Relaxed surfaces of SrO (P21/c)

Miller indices refer to the conventional cell with roughly a = 8.2 Å, b = 8.2 Å, c = 20.7 Å, beta = 94.5°. A slab's termination, or an adsorbate's site, needn't be the most stable one. Unless it was free, the lattice is the bulk crystal's, which may come from another functional.

A (210) slab (114 O and 114 Sr atoms), relaxed in r2SCAN with the first 88 atoms held:
228
Lattice="18.263 0 0 0.7359 20.6593 0 0 0 28.5234" pbc="T T F"
Sr 13.15 3.273 12.075
Sr 10.045 5.857 12.086
O 16.476 18.787 12.054
O 13.163 0.795 12.255
O 10.57 3.278 12.408
Sr 5.655 5.878 12.437
O 0.603 16.196 12.464
Sr 13.92 18.814 12.48
Sr 10.584 0.71 12.623
Sr 7.999 3.314 12.834
O 14.445 16.247 12.752
O 11.339 18.869 12.801
O 8.023 0.754 12.997
O 5.511 3.324 13.139
Sr 18.621 13.657 13.119
Sr 8.744 18.852 13.128
O 7.911 5.932 13.19
Sr 4.039 13.672 13.217
Sr 7.722 13.667 13.155
Sr 11.328 13.68 13.167
Sr 14.932 13.668 13.181
O 8.208 16.264 13.225
O 18.638 11.018 13.347
O 7.692 11.109 13.346
Sr 5.481 0.781 13.352
O 4.005 11.112 13.357
O 14.98 11.11 13.352
O 11.322 11.203 13.357
O 3.489 5.957 13.478
Sr 0.369 8.54 13.536
Sr 7.658 8.548 13.486
Sr 3.976 8.554 13.548
Sr 15.029 8.553 13.522
O 3.787 16.289 13.513
Sr 2.953 3.368 13.575
Sr 11.339 8.563 13.584
O 6.186 18.896 13.564
O 2.939 0.807 13.706
O 0.358 3.352 13.902
Sr 3.699 18.907 13.869
O 15.515 5.973 13.952
Sr 0.378 0.852 14.08
Sr 16.04 3.407 14.223
O 11.095 6.024 14.24
Sr 6.042 16.342 14.266
O 1.128 18.942 14.295
O 16.061 0.767 14.448
O 13.484 3.433 14.65
Sr 1.652 16.364 14.617
Sr 16.81 18.948 14.628
Sr 13.504 0.885 14.82
Sr 10.999 3.465 14.959
Sr 13.349 6.062 14.99
O 2.153 13.787 14.998
O 5.837 13.79 14.952
O 9.516 13.789 15.038
O 13.191 13.786 14.979
O 16.814 13.759 14.988
Sr 13.695 16.393 15.001
O 14.225 18.996 14.951
O 10.96 0.911 15.173
Sr 2.196 11.24 15.173
Sr 5.854 11.221 15.166
Sr 9.485 11.241 15.177
Sr 13.17 11.24 15.17
Sr 16.801 11.26 15.181
Sr 8.961 6.088 15.346
O 2.24 8.694 15.349
O 13.139 8.692 15.309
O 8.431 3.485 15.395
O 5.842 8.722 15.359
O 9.464 8.694 15.368
O 16.818 8.691 15.395
Sr 9.307 16.418 15.357
Sr 11.657 19.016 15.387
Sr 8.416 0.936 15.527
Sr 5.845 3.533 15.719
Sr 2.741 6.117 15.73
O 9.171 19.047 15.697
O 5.859 1.055 15.899
O 3.265 3.539 16.051
Sr 16.614 6.138 16.081
O 11.561 16.457 16.107
Sr 6.616 19.074 16.124
Sr 3.279 0.97 16.267
O 7.141 16.508 16.395
O 4.035 19.129 16.444
Sr 0.694 3.574 16.477
Sr 17.002 10.524 8.012
O 17.084 12.816 7.979
Sr 12.965 10.643 8.073
O 13.043 12.975 8.135
O 17.065 8.034 8.334
Sr 17.33 5.55 8.383
O 12.947 8.065 8.386
Sr 12.824 5.548 8.648
O 17.482 3.036 8.833
Sr 17.537 0.518 8.915
Sr 15.148 13.609 9.051
Sr 15.865 18.51 9.338
O 18.218 18.884 9.326
O 15.189 0.523 9.442
Sr 15.172 3.037 9.381
O 15.154 5.559 9.469
O 15.015 10.664 9.543
O 12.714 3.042 9.602
Sr 18.587 13.296 9.638
Sr 11.321 13.505 9.64
O 15.47 16.066 9.582
Sr 12.68 0.515 9.741
Sr 14.932 8.156 9.688
O 11.337 10.826 9.848
Sr 10.184 3.204 9.937
O 10.919 5.709 9.903
O 18.581 10.833 9.905
Sr 11.245 8.253 10.037
Sr 0.308 8.285 10.138
O 10.949 16.088 10.084
O 13.429 18.689 10.133
O 10.205 0.526 10.189
Sr 10.967 18.594 10.301
O 4.654 5.34 10.408
Sr 7.727 0.546 10.451
O 7.714 2.902 10.476
Sr 5.15 3.094 10.512
O 18.436 5.754 10.499
Sr 13.308 16.075 10.57
O 8.36 18.524 10.757
O 5.127 0.43 10.926
Sr 8.82 15.889 10.9
Sr 0.2 3.225 11.105
Sr 5.88 18.747 11.066
Sr 2.617 0.598 11.203
O 2.62 3.021 11.203
Sr 2.571 5.954 11.185
O 0.047 0.665 11.427
O 16.837 13.518 11.443
O 2.151 13.564 11.438
O 13.067 13.553 11.44
Sr 2.734 16.107 11.369
O 3.362 18.626 11.411
Sr 13.201 10.998 11.462
Sr 16.68 10.982 11.477
O 9.559 13.494 11.516
Sr 2.123 10.965 11.559
Sr 9.611 10.977 11.559
Sr 16.6 16.185 11.632
Sr 0.709 18.792 11.556
Sr 16.273 5.796 11.657
Sr 5.847 11.001 11.684
Sr 15.716 0.628 11.849
O 15.695 3.24 11.837
O 16.777 8.38 11.809
O 2.06 8.502 11.842
O 13.162 8.483 11.836
O 5.868 13.416 11.765
O 9.684 8.51 11.94
O 5.794 8.627 12.106
Sr 11.366 13.722 16.551
O 0.749 1.048 16.717
Sr 7.506 13.861 16.651
Sr 15.117 13.874 16.741
Sr 4.022 13.959 16.685
Sr 18.69 13.979 16.724
Sr 1.469 19.11 16.719
O 11.332 11.251 16.764
Sr 11.317 8.894 16.874
O 7.55 11.369 16.909
O 15.044 11.406 16.909
O 0.865 16.536 16.918
O 0.644 6.233 16.972
O 0.414 11.41 17.026
O 4.019 11.456 17.049
Sr 16.38 1.021 17.12
O 16.482 3.551 17.066
O 14.474 6.259 17.126
Sr 0.376 8.837 17.08
Sr 4.067 8.826 17.124
Sr 7.584 8.805 17.061
Sr 13.784 3.7 17.208
Sr 15.018 8.767 17.189
O 13.814 1.075 17.289
O 11.279 3.513 17.419
O 14.5 16.531 17.374
Sr 14.571 19.268 17.386
O 17.037 19.144 17.533
O 8.104 6.36 17.621
Sr 11.309 1.144 17.685
Sr 8.811 3.778 17.819
O 12.045 19.159 17.928
O 8.73 1.061 18.028
O 3.791 6.223 18.026
Sr 16.925 16.62 18.002
Sr 12.358 16.87 18.244
Sr 9.452 19.347 18.16
O 6.176 3.702 18.277
Sr 6.235 1.175 18.431
O 16.888 14.08 18.418
Sr 3.705 3.643 18.453
O 5.863 14.037 18.489
Sr 16.747 11.57 18.628
O 6.994 19.155 18.557
O 3.763 1.147 18.714
Sr 6.117 6.172 18.749
Sr 5.93 11.528 18.707
Sr 6.564 16.549 18.703
O 5.734 8.891 18.947
O 16.915 9.125 18.862
Sr 2.138 11.653 18.927
Sr 4.438 19.218 18.921
Sr 1.669 6.303 19.042
O 2.16 14.151 18.995
Sr 2.04 16.727 19.042
Sr 1.308 1.145 19.137
O 1.208 3.794 19.067
O 1.959 19.317 19.174
Sr 17.117 3.524 19.369
O 2.038 8.918 19.432
O 17.186 1.218 19.527
O 4.42 16.691 19.601
Sr 17.968 19.342 19.842
O 18.107 16.791 20.067
Sr 4.247 14.241 20.208
Sr 18.262 14.255 20.313
O 4.171 11.648 20.379
O 18.384 11.751 20.432
Sr 4.116 9.347 20.612
Sr 18.297 9.459 20.673

A (13-1) slab (152 O and 152 Sr atoms), relaxed in r2SCAN:
304
Lattice="21.6147 0 0 7.3963 24.7499 0 0 0 27.1868" pbc="T T F"
O 1.029 2.918 7.915
Sr 20.498 3.58 8.092
Sr 10.15 23.14 8.185
O 6.52 10.769 8.416
Sr 4.301 11.351 8.368
O 7.913 23.713 8.443
Sr 21.459 16.862 8.521
Sr 26.987 24.299 8.634
O 23.304 12.078 8.668
O 18.171 4.487 8.848
Sr 20.905 12.47 8.829
O 17.141 0.051 9.019
Sr 2.218 4.529 9.106
Sr 14.554 0.284 9.389
Sr 1.209 1.17 9.415
O 4.44 3.983 9.383
Sr 19.072 6.519 9.423
O 18.15 12.682 9.405
O 19.493 17.557 9.443
O 22.809 18.473 9.383
O 3.817 0.05 9.467
Sr 7.547 12.54 9.53
O 21.389 14.705 9.456
Sr 20.371 20.269 9.47
Sr 15.88 5.17 9.554
O 21.247 5.333 9.584
O 16.769 7.766 9.588
Sr 17.281 10.208 9.608
Sr 18.723 15.11 9.608
Sr 24.991 17.711 9.595
Sr 13.852 24.466 9.566
O 20.247 1.701 9.725
Sr 17.703 2.258 9.705
O 15.157 2.786 9.734
Sr 15.645 13.357 9.749
Sr 17.173 18.374 9.719
O 20.989 22.596 9.686
Sr 18.691 23.391 9.749
O 12.021 1.023 9.806
Sr 12.739 3.456 9.832
O 13.469 5.991 9.845
Sr 14.191 8.388 9.834
O 4.92 13.303 9.771
O 18.002 20.755 9.794
Sr 10.954 6.638 9.943
O 15.029 10.906 9.874
O 10.116 12.268 9.929
Sr 24.219 14 9.873
O 16.377 15.856 9.86
O 14.718 19.042 9.926
Sr 6.498 9.058 9.981
Sr 12.419 20.242 9.984
O 10.176 21.59 9.981
O 16.266 23.9 10
Sr 9.502 1.831 10.071
Sr 12.506 11.603 10.121
O 13.244 14.162 10.08
Sr 14.103 16.551 10.101
Sr 15.632 21.518 10.113
O 8.748 7.865 10.159
O 10.436 4.178 10.264
O 11.9 9.183 10.274
O 4.003 9.985 10.341
Sr 10.503 14.502 10.406
Sr 7.714 22.375 10.405
O 7.007 1.653 10.643
Sr 23.255 10.735 10.63
O 13.307 22.338 10.592
Sr 5.316 5.569 10.654
Sr 9.558 10.037 10.717
O 26.947 23.128 10.654
Sr 4.492 2.176 10.812
O 9.161 18.005 10.928
Sr 6.884 18.706 10.94
O 2.945 6.337 10.983
O 25.95 19.208 10.991
O 20.839 11.701 11.072
Sr 22.142 6.91 11.156
O 8.084 14.454 11.181
O 24.986 15.995 11.214
Sr 24.521 23.971 11.242
O 1.78 2.926 11.275
Sr 5.726 15.106 11.367
Sr 23.206 19.813 11.44
Sr 21.078 3.603 11.514
Sr 10.86 23.548 11.522
O 19.584 7.439 11.594
O 7.19 11.062 11.558
Sr 4.783 11.78 11.8
O 8.436 24.177 11.829
O 23.894 12.696 11.946
Sr 21.531 13.913 11.871
O 20.66 20.017 11.853
O 14.73 0.147 11.977
O 17.797 1.438 12.03
Sr 16.988 7.612 12.018
O 17.689 10.151 12.035
Sr 18.419 12.515 11.984
O 19.169 15.021 11.967
Sr 19.902 17.585 11.997
Sr 20.21 0.255 12.066
Sr 15.467 2.593 12.139
O 16.135 5.196 12.101
Sr 9.88 20.002 12.069
Sr 21.401 22.559 12.091
O 6.123 7.676 12.2
Sr 3.673 8.333 12.193
O 15.982 13.311 12.207
O 17.521 18.221 12.195
O 12.494 19.535 12.217
O 7.389 20.645 12.222
Sr 12.296 0.923 12.278
Sr 13.733 5.834 12.312
O 14.522 8.34 12.322
Sr 20.304 9.621 12.304
Sr 18.229 20.767 12.297
O 23.966 21.888 12.303
O 18.813 23.252 12.307
O 12.997 3.384 12.387
Sr 8.732 7.087 12.378
O 22.777 9.086 12.384
Sr 15.205 10.817 12.384
Sr 16.698 15.774 12.365
Sr 26.559 21.443 12.391
O 9.846 1.665 12.509
Sr 13.462 14.042 12.52
O 14.271 16.531 12.544
O 15.765 21.401 12.531
Sr 16.434 24.008 12.526
Sr 7.43 2.892 12.619
O 5.144 4.083 12.64
O 11.289 6.558 12.634
O 11.173 15.184 12.595
Sr 8.806 16.383 12.602
Sr 14.997 18.942 12.563
Sr 10.569 4.144 12.665
Sr 12.022 9.007 12.685
O 12.859 11.547 12.652
O 6.425 17.171 12.741
Sr 2.694 4.72 12.777
Sr 13.16 21.73 13.009
O 21.832 5.508 13.06
O 9.44 9.301 13.143
Sr 7.995 12.927 13.061
Sr 25.639 17.946 13.103
O 4.106 0.633 13.165
Sr 1.748 1.346 13.258
O 5.562 13.682 13.331
Sr 11.848 17.453 13.282
O 8.194 5.05 13.537
O 20.846 2.082 13.605
Sr 6.911 9.6 13.578
Sr 24.565 14.416 13.608
O 23.283 18.967 13.65
O 10.63 21.935 13.582
Sr 19.629 6.564 13.905
O 4.3 10.334 13.856
Sr 8.114 22.67 13.929
O 22.036 14.716 14.043
O 27.371 23.384 14.021
Sr 5.838 6.07 14.084
Sr 23.482 11.089 14.125
O 9.644 18.508 14.127
Sr 18.316 2.287 14.178
O 3.436 6.846 14.446
Sr 7.168 19.297 14.409
O 18.617 12.47 14.535
Sr 19.455 15.01 14.502
Sr 20.907 19.873 14.521
O 26.332 19.934 14.547
Sr 16.479 5.074 14.624
O 17.205 7.485 14.643
Sr 22.671 7.634 14.585
O 20.303 8.832 14.592
O 20.187 17.459 14.553
Sr 24.046 21.125 14.568
Sr 15.042 0.009 14.661
O 15.711 2.615 14.656
Sr 18.014 9.975 14.667
O 21.63 22.351 14.678
Sr 4.917 2.573 14.796
Sr 14.778 8.242 14.822
Sr 16.271 13.2 14.803
O 8.699 14.93 14.802
Sr 22.744 16.929 14.809
O 18.48 20.632 14.8
O 12.664 0.764 14.88
O 7.51 2.128 14.884
Sr 13.247 3.249 14.89
Sr 11.173 14.395 14.883
O 16.955 15.677 14.864
Sr 17.744 18.182 14.875
Sr 19.181 23.093 14.909
O 2.473 3.371 14.965
O 18.982 4.482 14.969
O 13.956 5.796 14.992
O 15.495 10.706 14.98
Sr 6.188 15.683 14.993
O 25.353 16.34 14.987
Sr 16.009 21.423 15.048
Sr 10.075 1.458 15.096
Sr 21.596 4.014 15.118
O 15.341 18.82 15.086
Sr 11.267 23.761 15.121
Sr 11.574 6.432 15.19
O 12.308 8.995 15.22
O 7.582 11.321 15.241
Sr 13.057 11.501 15.203
O 13.788 13.866 15.152
Sr 14.489 16.404 15.169
O 13.68 22.579 15.157
O 16.747 23.869 15.21
O 10.816 3.999 15.334
Sr 9.945 10.104 15.316
Sr 5.079 12.237 15.387
O 8.822 24.589 15.357
O 24.286 12.955 15.629
O 11.892 16.577 15.593
Sr 20.617 0.468 15.665
Sr 8.27 4.203 15.747
Sr 10.398 20.413 15.673
Sr 4.136 8.91 15.82
Sr 6.956 0.046 15.945
O 8.081 21.091 15.912
O 6.49 8.021 15.973
O 23.393 9.562 16.006
Sr 9.335 17.106 16.031
O 10.638 12.315 16.115
O 5.526 4.809 16.196
Sr 2.978 5.31 16.247
O 6.916 17.679 16.204
O 22.316 6.012 16.259
Sr 26.984 21.841 16.375
O 4.53 0.889 16.533
Sr 21.918 13.979 16.469
Sr 26.16 18.447 16.533
O 24.469 22.363 16.544
O 18.17 1.678 16.595
Sr 8.221 13.282 16.557
Sr 2.148 1.641 16.782
Sr 20.973 9.514 16.781
O 5.858 14.032 16.846
O 19.577 14.834 16.913
O 21.04 19.839 16.923
O 22.728 16.151 17.027
Sr 15.844 2.498 17.074
Sr 17.373 7.466 17.086
O 18.232 9.854 17.107
Sr 18.971 12.413 17.066
Sr 21.974 22.186 17.116
O 15.21 0.117 17.187
O 21.3 2.427 17.206
Sr 19.057 3.774 17.203
Sr 24.978 14.958 17.206
Sr 20.523 17.379 17.243
O 16.759 4.974 17.261
O 15.099 8.16 17.327
Sr 7.257 10.017 17.313
O 21.36 11.749 17.258
O 16.447 13.111 17.313
O 18.008 18.025 17.342
Sr 12.785 0.625 17.438
O 13.474 3.262 17.392
O 4.941 10.713 17.415
Sr 15.831 10.66 17.438
Sr 17.286 15.629 17.353
Sr 18.737 20.561 17.355
O 19.455 22.993 17.381
O 10.487 1.42 17.5
Sr 14.303 5.642 17.468
O 16.319 21.23 17.452
Sr 13.773 21.758 17.482
O 11.229 22.315 17.462
Sr 6.485 6.305 17.592
Sr 12.753 8.906 17.578
Sr 14.196 13.808 17.579
O 14.708 16.251 17.599
O 10.23 18.684 17.603
Sr 15.596 18.846 17.633
Sr 25.021 24.301 17.621
Sr 11.106 3.747 17.717
O 11.983 6.459 17.744
O 10.087 9.311 17.731
Sr 23.93 11.477 17.656
O 27.659 23.966 17.72
O 8.668 5.543 17.804
O 13.327 11.334 17.782
Sr 12.404 17.497 17.764
O 27.036 20.033 17.803
Sr 8.653 22.847 17.772
Sr 16.923 23.733 17.798
Sr 7.643 19.487 18.081
O 14.336 23.965 18.168
O 13.306 19.53 18.339
Sr 10.571 11.546 18.358
O 8.173 11.938 18.519
Sr 11.886 24.467 18.553
O 1.949 0.304 18.744
Sr 10.017 7.154 18.666
Sr 5.561 12.666 18.818
O 24.957 13.248 18.771
Sr 21.326 0.876 19.002
Sr 10.978 20.436 19.095
O 8.833 21.099 19.272

A (110) slab (76 O and 76 Sr atoms), relaxed in r2SCAN with the first 54 atoms held:
152
Lattice="11.5512 0 0 1.1635 20.6396 0 0 0 26.6515" pbc="T T F"
Sr 4.05 20.151 11.305
O 9.825 20.151 11.305
O 2.905 2.058 11.488
Sr 8.689 2.068 11.491
Sr 5.169 7.236 11.778
O 10.947 7.249 11.777
O 5.215 9.797 11.892
Sr 10.99 9.798 11.89
O 11.007 12.347 12.049
Sr 5.24 12.357 12.054
O 5.782 14.944 12.112
Sr 2.878 4.621 12.171
O 5.256 4.621 12.167
O 8.61 4.638 12.176
Sr 10.986 4.622 12.175
Sr 11.55 14.943 12.157
Sr 6.319 17.523 12.344
O 12.096 17.537 12.343
O 6.349 20.086 12.444
Sr 12.127 20.087 12.444
Sr 5.168 2.009 12.563
O 10.948 1.998 12.571
Sr 8.692 7.183 12.846
O 2.913 7.181 12.857
Sr 2.888 9.753 13.026
O 8.664 9.826 13.027
O 2.895 12.255 13.185
Sr 8.666 12.307 13.181
Sr 2.895 17.448 13.466
O 8.678 17.499 13.474
O 2.881 19.929 13.605
Sr 8.659 20.002 13.608
Sr 1.686 1.933 13.782
O 7.472 1.935 13.779
O 1.16 4.513 13.845
Sr 6.931 4.528 13.89
Sr 0.622 7.108 14.071
O 6.394 7.119 14.064
O 0.579 9.669 14.188
Sr 6.355 9.669 14.188
O 6.316 12.218 14.312
Sr 12.088 12.229 14.305
Sr 5.779 14.81 14.486
O 11.55 14.825 14.531
O 5.238 17.403 14.597
Sr 11.024 17.404 14.594
Sr 5.214 19.975 14.768
O 10.992 20.048 14.771
O 4.033 1.838 14.902
Sr 9.815 1.889 14.91
Sr 4.044 7.031 15.195
O 9.815 7.083 15.191
O 4.046 9.511 15.349
Sr 9.822 9.584 15.351
Sr 8.881 18.049 7.848
Sr 3.143 20.481 7.933
O 3.131 18.176 8.025
O 8.873 20.353 8.004
Sr 7.733 2.458 8.064
O 6.876 4.828 8.09
Sr 1.203 4.895 8.127
O 1.951 2.549 8.171
Sr 6.066 7.235 8.307
O 11.908 7.288 8.408
Sr 11.853 9.925 8.428
O 6.073 9.955 8.508
Sr 5.919 12.511 8.538
O 11.767 12.454 8.638
Sr 11.618 14.967 8.639
O 5.763 15.075 8.755
Sr 5.219 17.632 8.82
O 10.925 17.749 8.878
Sr 10.999 20.38 9.095
O 5.178 20.526 9.135
O 9.757 2.199 9.295
Sr 4.047 2.32 9.292
O 4.07 7.34 9.597
Sr 9.823 7.292 9.566
Sr 4.041 9.839 9.676
O 9.873 9.757 9.691
O 4.06 12.409 9.918
Sr 9.802 12.395 9.923
Sr 1.743 17.72 9.887
O 7.595 17.712 9.892
O 1.775 20.313 10.074
Sr 7.485 20.306 10.055
Sr 0.59 2.199 10.185
O 6.46 2.188 10.181
O 9.916 14.914 10.302
O 1.611 15.014 10.34
Sr 6.932 4.731 10.426
O 1.147 4.757 10.415
O 7.407 7.294 10.424
Sr 4.02 15.009 10.408
Sr 7.479 15.035 10.365
Sr 1.707 7.301 10.466
Sr 7.458 9.837 10.497
O 1.624 9.854 10.517
Sr 1.747 12.406 10.63
O 7.419 12.447 10.566
O 4.048 17.563 11.136
Sr 9.806 17.601 11.136
Sr 4.032 12.142 15.5
O 9.813 12.186 15.501
O 1.698 17.297 16.017
Sr 7.572 17.339 15.971
O 0.664 1.784 16.111
Sr 6.474 1.836 16.13
Sr 1.798 19.866 16.067
O 7.496 19.878 16.087
Sr 1.731 14.703 16.248
Sr 1.154 4.373 16.292
O 7.415 14.736 16.276
Sr 9.826 14.727 16.265
O 6.91 4.369 16.377
Sr 7.378 6.917 16.39
O 1.645 6.963 16.381
O 4.173 14.796 16.363
Sr 1.616 9.501 16.544
O 7.472 9.477 16.552
O 1.799 12.047 16.697
Sr 7.48 12.051 16.713
Sr 4.081 17.333 16.744
O 9.888 17.346 16.741
O 4.169 19.89 16.979
Sr 9.875 19.89 16.995
Sr 3.075 1.816 17.128
O 8.865 1.753 17.167
Sr 10.769 6.828 17.406
O 4.971 6.896 17.471
Sr 5.178 9.393 17.585
O 10.891 9.406 17.563
O 2.964 4.336 17.821
O 10.886 4.265 17.794
O 5.096 11.941 17.763
Sr 10.936 12.066 17.833
O 11.607 14.702 17.894
Sr 5.911 14.796 18.013
O 6.075 17.257 17.994
Sr 8.637 4.186 18.068
Sr 5.212 4.372 18.087
Sr 11.777 17.223 18.079
O 11.979 19.801 18.072
Sr 10.987 1.7 18.169
O 5.19 1.764 18.156
Sr 6.194 19.804 18.178
O 8.645 6.701 18.402
Sr 2.84 6.823 18.434
O 2.991 9.405 18.591
O 8.817 11.66 18.617
Sr 8.794 9.334 18.691
Sr 3.035 11.732 18.758

A (100) slab (76 O and 76 Sr atoms), relaxed in r2SCAN with the first 72 atoms held:
152
Lattice="8.1671 0 0 0 20.6724 0 0 0 31.2802" pbc="T T F"
Sr 7.359 9.472 11.981
Sr 4.891 19.808 11.981
O 4.893 1.702 12.221
O 7.358 12.038 12.221
Sr 1.64 6.865 12.638
Sr 2.443 17.201 12.638
O 2.081 4.259 12.748
O 2.002 14.595 12.748
Sr 4.485 4.26 12.784
O 1.651 9.425 12.789
Sr 7.765 14.597 12.784
O 2.432 19.761 12.789
Sr 2.402 1.646 12.987
Sr 1.681 11.982 12.987
O 4.125 6.818 13.389
O 8.126 17.154 13.389
Sr 4.084 9.361 13.606
Sr 0 19.697 13.606
O 0.041 1.568 13.823
O 4.042 11.904 13.823
Sr 6.486 6.74 14.224
Sr 5.765 17.076 14.224
Sr 0.402 4.125 14.427
O 6.516 9.297 14.422
Sr 3.682 14.462 14.427
O 5.735 19.633 14.422
O 6.165 4.127 14.463
O 6.086 14.463 14.463
Sr 5.724 1.521 14.573
Sr 6.527 11.857 14.573
O 0.81 6.684 14.99
O 3.274 17.02 14.99
Sr 0.808 9.25 15.23
Sr 3.276 19.587 15.23
O 3.258 1.412 15.437
O 0.826 11.748 15.437
Sr 3.266 6.597 15.843
Sr 0.818 16.934 15.843
O 3.277 9.074 16.049
O 0.807 19.41 16.049
Sr 0.804 1.375 16.302
Sr 3.279 11.711 16.302
O 5.724 6.553 16.707
O 6.526 16.889 16.707
O 0.374 3.921 16.82
O 3.709 14.257 16.82
Sr 6.138 3.933 16.858
Sr 5.733 9.101 16.859
Sr 6.113 14.269 16.858
Sr 6.518 19.437 16.859
O 6.495 1.311 17.06
O 5.756 11.647 17.06
Sr 0.049 6.482 17.462
Sr 4.035 16.818 17.462
O 0 9.036 17.677
O 4.084 19.372 17.677
Sr 4.133 1.254 17.892
Sr 8.118 11.59 17.892
O 2.411 6.425 18.294
O 1.672 16.761 18.294
Sr 2.054 3.803 18.496
O 4.458 3.815 18.534
Sr 2.434 8.971 18.495
Sr 2.029 14.139 18.496
O 7.793 14.151 18.534
Sr 1.649 19.307 18.495
O 1.641 1.182 18.647
O 2.443 11.519 18.647
Sr 4.888 6.361 19.052
Sr 7.363 16.697 19.052
O 4.891 8.998 19.305
O 7.36 19.334 19.305
Sr 3.479 7.508 7.808
Sr 0.605 17.844 7.808
O 3.553 9.826 8.059
O 0.53 20.162 8.059
Sr 0.518 2.061 8.182
Sr 3.566 12.397 8.182
Sr 6.066 4.491 8.549
Sr 6.185 14.827 8.549
O 5.682 7.144 8.586
O 6.568 17.48 8.586
O 0.213 4.606 8.714
O 3.871 14.942 8.714
Sr 5.846 9.789 8.774
Sr 6.404 20.125 8.774
O 6.464 1.973 9.001
O 5.786 12.309 9.001
Sr 8.112 7.126 9.38
Sr 4.139 17.462 9.38
O 8.131 9.686 9.656
O 4.119 20.023 9.656
Sr 4.187 1.872 9.91
Sr 8.064 12.208 9.91
O 2.421 7.116 9.965
O 1.662 17.452 9.965
O 1.656 1.918 10.309
O 4.468 4.415 10.308
Sr 2.012 4.494 10.307
Sr 2.401 9.675 10.266
O 2.427 12.254 10.309
Sr 2.071 14.83 10.307
O 7.783 14.751 10.308
Sr 1.683 20.011 10.266
Sr 4.891 7.003 10.94
Sr 7.359 17.339 10.94
O 4.919 9.662 11.118
O 7.332 19.999 11.118
Sr 7.362 1.803 11.446
Sr 4.888 12.14 11.446
O 7.356 6.975 11.68
O 4.895 17.311 11.68
Sr 7.354 1.213 19.578
Sr 4.896 11.549 19.578
O 7.328 6.355 19.798
O 4.922 16.691 19.798
Sr 7.366 8.835 20.124
Sr 4.885 19.171 20.124
O 4.912 1.067 20.32
O 7.339 11.403 20.32
O 1.963 3.55 20.922
Sr 1.689 6.145 20.893
O 2.121 13.886 20.922
Sr 2.394 16.481 20.893
Sr 4.415 3.591 20.986
O 1.663 8.706 21.019
Sr 7.836 13.927 20.986
O 2.421 19.042 21.019
Sr 2.366 0.921 21.206
Sr 1.717 11.257 21.206
O 4.164 6.165 21.317
O 8.087 16.501 21.317
Sr 4.154 8.685 21.7
Sr 8.096 19.022 21.7
O 8.154 0.842 21.865
O 4.097 11.178 21.865
Sr 6.452 6.003 22.211
Sr 5.799 16.339 22.211
O 6.329 3.471 22.407
O 6.491 8.601 22.437
O 5.921 13.807 22.407
O 5.76 18.937 22.437
Sr 5.794 0.973 22.702
Sr 6.457 11.309 22.702
Sr 0.463 3.377 22.765
Sr 3.621 13.714 22.765
O 0.526 5.961 22.986
O 3.558 16.297 22.986
O 3.532 0.534 23.263
Sr 0.528 8.499 23.308
O 0.552 10.87 23.263
Sr 3.556 18.835 23.308
